Relaxed structures from a DFT study of interstitial H in amorphous In-Zn oxide (In:Zn = 2:1)

They can include metastable forms and reference structures, such as a clean host or a free molecule. Learned potentials proposed many of the starting structures, and made any amorphous part.

A periodic cell (HIn48O96Zn24, charge -1), relaxed in HSE06:
169
Lattice="13.0295 0 0 0 13.0295 0 0 0 13.0295" pbc="T T T"
In 7.223 11.39 0.004
O 0.375 11.76 0.106
O 0.143 2.193 0.171
In 9.003 6.199 0.209
O 10.986 5.321 0.328
O 9.425 2.759 0.366
O 0.373 6.761 0.581
In 7.641 1.743 0.695
In 2.107 2.189 0.745
O 6.974 6.167 0.734
H 4.611 4.658 0.828
Zn 1.714 5.304 0.768
O 3.164 6.693 0.805
O 10.158 7.945 0.828
O 4.207 1.796 0.932
O 8.13 9.754 0.997
In 12.284 10.307 1.018
O 5.372 10.257 1.131
Zn 2.068 11.836 1.061
In 12.381 0.524 1.218
In 6.554 8.298 1.215
Zn 4.81 12.951 1.29
In 1.752 8.279 1.414
O 6.83 12.76 1.614
In 10.726 3.724 1.709
O 4.79 4.609 1.778
In 11.707 6.808 1.796
O 1.493 0.522 1.921
O 2.027 3.879 1.966
O 11.453 11.844 2.053
O 9.079 5.113 2.292
O 12.808 8.805 2.29
O 2.312 10.24 2.271
O 6.771 2.614 2.438
In 6.949 4.861 2.392
O 11.496 1.971 2.514
Zn 4.77 2.7 2.524
Zn 9.332 9.036 2.469
In 3.974 6.433 2.708
O 11.918 5.014 2.937
O 7.902 7.789 2.963
O 5.179 8.113 3.001
In 4.413 10.29 2.97
O 4.186 12.393 3.008
O 2.173 7.345 3.325
O 8.978 0.467 3.427
In 7.568 11.894 3.446
Zn 2.646 0.417 3.536
O 10.607 7.712 3.457
Zn 10.456 11.992 3.632
Zn 2.396 3.807 3.836
O 3.468 2.2 3.884
O 9.211 10.523 3.887
In 9.144 6.301 4.044
Zn 1.774 10.678 4.144
O 6.209 10.488 4.175
In 10.562 1.724 4.33
In 7.424 1.838 4.339
In 12.252 8.55 4.397
O 3.718 5.36 4.493
In 6.717 8.435 4.524
O 9.002 3.099 4.587
O 1.553 12.482 4.822
In 12.26 4.755 4.955
In 5.803 5.005 5.026
O 3.634 10.3 4.964
O 11.309 12.959 5.083
In 1.915 6.445 5.186
O 6.918 13.005 5.189
O 7.354 6.47 5.295
O 12.874 6.757 5.291
O 0.708 9.602 5.3
O 5.928 2.918 5.383
O 1.361 4.352 5.434
Zn 4.29 1.863 5.595
O 10.338 5.648 5.643
Zn 5.253 11.736 5.56
Zn 0.055 0.34 5.651
O 11.535 2.998 5.704
Zn 9.342 9.9 5.877
O 11.097 9.087 6.108
O 7.748 8.877 6.236
O 4.121 0.096 6.275
In 9.62 3.758 6.49
In 3.183 9.168 6.568
Zn 2.408 12.399 6.64
O 1.14 1.525 6.757
O 2.394 7.287 7.03
O 9.393 1.07 7.103
O 7.745 4.311 7.083
O 5.419 5.476 7.131
In 11.248 7.035 7.069
Zn 10.694 12.613 7.076
In 12.91 10.103 7.219
In 1.983 3.44 7.299
O 4.913 8.374 7.33
O 9.22 11.287 7.274
In 7.636 12.852 7.28
O 3.913 2.692 7.397
In 7.489 6.335 7.438
O 12.595 12.186 7.389
Zn 6.48 9.531 7.478
O 2.015 10.58 7.461
O 5.932 11.406 7.495
In 5.992 3.363 7.64
O 12.637 5.453 7.777
O 6.391 1.331 8.01
O 9.402 6.86 8.063
O 12.625 8.245 8.137
Zn 4.413 0.799 8.172
In 4.152 6.632 8.32
O 10.165 3.776 8.444
Zn 0.997 6.646 8.481
In 0.607 0.755 8.632
O 2.664 5.152 8.701
Zn 9.921 1.856 8.766
O 2.589 12.978 8.758
In 12.12 3.842 8.943
O 1.117 3.033 9.207
O 11.858 1.663 9.266
O 7.147 9.626 9.296
In 9.083 10.717 9.378
Zn 2.112 10.926 9.351
O 7.743 12.473 9.48
O 6.876 6.519 9.596
O 6.116 3.358 9.694
In 5.799 11.462 9.677
O 0.316 10.37 9.824
O 10.7 12.042 9.861
O 10.073 9.01 10.018
In 9.267 6.86 10.096
O 5.015 0.395 10.161
O 4.043 7.51 10.243
In 12.192 8.59 10.217
In 6.886 1.461 10.252
O 0.83 7.207 10.38
O 3.69 10.924 10.374
O 8.998 1.924 10.458
In 2.589 4.046 10.498
O 0.825 0.249 10.738
In 6.413 8.325 10.723
O 11.214 6.8 10.824
In 3.06 0.109 10.954
O 11.664 3.8 11.033
In 6.623 4.769 11.049
Zn 2.332 8.108 11.003
In 12.389 11.705 11.161
In 9.485 0.023 11.276
In 12.509 1.867 11.316
O 8.679 5.115 11.38
Zn 9.709 3.45 11.541
O 6.064 10.538 11.531
O 2.975 2.211 11.585
O 4.483 4.759 11.638
O 8.254 7.78 11.745
O 8.904 11.082 11.749
In 12.538 5.648 11.853
O 1.353 4.702 11.975
O 11.707 9.804 12.136
O 7.557 0.355 12.167
Zn 4.235 6.592 12.184
O 11.313 0.351 12.262
Zn 4.726 2.741 12.282
O 6.596 2.943 12.298
In 9.648 9.255 12.255
In 4.176 10.175 12.39
O 5.362 8.113 12.496
O 2.369 9.152 12.588
O 3.557 12.235 12.866
